Relaxed point defects in ZnMg3O4 (Pm-3m)

Each is one defect in a periodic cell, named by the atoms that it adds and removes. Nearby atoms may have rearranged, and its site needn't be the most stable one. Unless it was free, the lattice is the bulk crystal's, which may come from another functional.

One interstitial O atom (Mg36O49Zn12, charge -1, atomic moments summing to 0.9 μB), loosely relaxed in r2SCAN:
97
Lattice="4.2227 8.4454 4.2227 4.2227 4.2227 -8.4454 -4.2227 8.4454 -4.2227" pbc="T T T"
Mg 2.129 8.418 -10.472
Mg 0.004 10.521 -10.51
O -0.015 12.61 -10.516
Mg 2.079 10.592 -8.451
Zn 0.002 12.681 -8.462
O 2.127 12.671 -8.451
Mg 2.101 14.766 -8.472
O 3.564 7.018 -8.442
O 1.875 8.608 -8.442
O -0.037 10.609 -8.433
O 2.12 16.878 -8.433
Zn 4.242 16.851 -8.418
O 4.222 18.94 -8.431
Zn 4.126 20.874 -8.427
Mg 4.234 6.32 -6.554
Mg 2.132 8.426 -6.407
Mg 0.041 10.544 -6.356
Mg 2.108 4.208 -6.303
Mg -0.018 6.321 -6.292
O 2.066 6.3 -6.32
O 0.009 8.432 -6.321
O 4.258 8.484 -6.285
O -2.04 10.569 -6.331
O 2.134 10.573 -6.327
Mg 4.226 10.566 -6.309
O 0.025 12.672 -6.326
Mg 2.118 12.668 -6.336
O 4.22 12.656 -6.328
O 6.271 14.741 -6.333
Mg 0.016 14.772 -6.338
O 2.106 14.771 -6.338
Mg 4.193 14.773 -6.345
Mg 2.106 16.878 -6.327
O 4.189 16.874 -6.344
Mg -2.112 8.446 -6.244
Mg 2.102 2.116 -4.182
Zn 0.019 4.188 -4.188
O 2.122 4.211 -4.213
Mg -2.058 6.275 -4.192
O 0.056 6.263 -4.215
Mg 2.141 6.306 -4.245
O 4.233 6.322 -4.233
O -1.866 8.268 -4.205
Zn 0.09 8.387 -4.225
O 2.132 8.428 -4.221
Zn 4.228 8.404 -4.234
Mg 2.139 10.536 -4.22
O 4.223 10.545 -4.203
Mg 6.301 10.51 -4.208
Mg -1.858 10.56 -4.214
O 0.102 10.568 -4.21
Zn 4.192 12.635 -4.204
O 6.296 12.641 -4.214
Zn 0.051 12.676 -4.221
O 2.122 12.656 -4.211
O 4.138 14.742 -4.213
Mg 6.094 14.743 -4.21
O 0.022 14.769 -4.221
Mg 2.103 14.775 -4.205
O 2.112 16.884 -4.203
Zn 4.15 16.926 -4.199
Mg -2.106 8.444 -2.171
Mg 2.138 4.214 -2.123
O 0.04 4.258 -2.136
O -2.099 6.322 -2.098
Mg 0.019 6.343 -2.139
O 2.143 6.331 -2.099
O 0.054 8.437 -2.081
Mg 2.14 8.435 -2.097
O 4.235 8.433 -2.102
Mg 0.054 10.539 -2.078
O 2.139 10.542 -2.087
Mg 4.229 10.54 -2.086
O 6.325 10.538 -2.104
O -2.023 10.565 -2.092
Mg -2.087 12.648 -2.087
Mg 2.128 12.646 -2.087
O 4.22 12.639 -2.099
O 0.026 12.657 -2.095
Mg 0.018 14.749 -2.114
O 2.112 14.743 -2.095
Mg 0.014 2.106 -1.87
O 0.658 1.428 0.013
O 2.175 4.228 0.012
Zn 0.138 4.443 0.002
O 0.023 6.376 0.006
Mg 2.17 6.362 0.005
O 2.125 8.437 0.008
Zn 0.004 8.463 -0.004
Zn 4.24 8.466 0.031
O 0.01 10.545 0.01
Mg 2.142 10.548 0.047
O 4.234 10.545 0.03
O 2.118 12.642 0.027
O 2.122 6.319 2.121
Mg 2.112 8.436 2.109
O 4.212 8.383 2.082

O in place of one Mg atom (Mg35O49Zn12, charge -1, atomic moments summing to 0.9 μB), loosely relaxed in r2SCAN:
96
Lattice="4.2227 8.4454 4.2227 4.2227 4.2227 -8.4454 -4.2227 8.4454 -4.2227" pbc="T T T"
O 0.09 12.397 -10.567
Mg 2.093 12.717 -10.572
Zn 0.016 12.762 -8.568
O 2.14 8.469 -8.458
Mg 2.13 10.585 -8.477
O 2.13 12.68 -8.455
Mg 2.073 14.776 -8.519
O 2.115 16.878 -8.456
Mg 2.207 6.343 -8.42
Zn 0.029 8.434 -8.419
Zn 4.238 8.369 -8.362
Mg -2.068 10.537 -8.442
O 0.026 10.528 -8.438
Zn 4.239 4.32 -8.338
O -2.091 10.566 -6.359
O 2.947 5.867 -6.328
O 1.766 6.729 -6.33
Mg 6.283 8.379 -6.347
Mg -2.125 8.475 -6.32
O -0.039 8.496 -6.326
Mg 2.184 8.619 -6.339
O 4.231 8.641 -6.34
Mg -0.006 10.593 -6.344
O 2.117 10.625 -6.339
Mg 4.259 10.626 -6.341
O 0.009 12.672 -6.318
Mg 2.11 12.693 -6.348
O 4.246 12.69 -6.332
Mg 0.01 14.772 -6.289
O 2.14 14.776 -6.314
Mg 4.242 14.779 -6.334
Mg 2.111 16.857 -6.344
O 4.245 16.859 -6.333
Mg 4.275 18.902 -6.335
Zn 4.233 8.36 -4.322
Zn 0.033 4.239 -4.227
O 2.134 4.206 -4.232
Mg -2.122 6.343 -4.199
O 0.001 6.338 -4.226
Mg 2.194 6.343 -4.246
O -2.103 8.444 -4.231
Zn 0.019 8.452 -4.235
O 2.141 8.482 -4.215
Mg 6.354 10.529 -4.246
Mg -2.15 10.558 -4.17
O 0.037 10.563 -4.238
Mg 2.141 10.582 -4.22
O 4.245 10.585 -4.208
Zn 0.003 12.653 -4.215
O 2.136 12.683 -4.21
Zn 4.25 12.684 -4.214
O 6.353 12.657 -4.221
O 0.009 14.773 -4.215
Mg 2.117 14.783 -4.228
O 4.233 14.777 -4.216
O 2.123 16.879 -4.22
O 4.253 6.346 -4.042
Mg -2.063 4.21 -2.109
O 0.028 4.233 -2.141
Mg 2.126 4.22 -2.116
O -2.06 6.292 -2.121
Mg 0.021 6.329 -2.114
O 2.117 6.332 -2.101
O 0.036 8.437 -2.129
Mg 2.135 8.436 -2.122
O 4.231 8.445 -2.087
Mg 4.24 10.53 -2.122
O 6.343 10.488 -2.115
O -1.955 10.553 -2.122
Mg 0.032 10.552 -2.125
O 2.136 10.563 -2.112
Mg 6.422 12.5 -2.114
O 0.027 12.675 -2.122
Mg 2.116 12.66 -2.107
O 4.265 12.678 -2.103
Mg -0.003 14.783 -2.102
O 2.095 14.777 -2.109
Mg 4.093 14.783 -2.101
O 0.032 2.119 -0.193
O 2.118 4.227 -0.002
Mg 2.106 6.329 0.009
O 0.013 6.37 -0.013
Zn 4.232 8.443 -0.001
Zn 0.01 8.46 -0.021
O 2.122 8.454 -0.004
O 0.029 10.557 0.003
Mg 2.126 10.558 -0.006
O 4.243 10.559 -0.017
Zn 0.002 12.647 -0.019
O 2.129 12.663 -0.011
O 0.008 14.735 -0.016
O 2.138 6.358 2.108
O 4.238 8.442 2.087
Mg 2.15 8.46 2.116
O 2.124 10.558 2.094
Mg 4.252 10.569 2.06
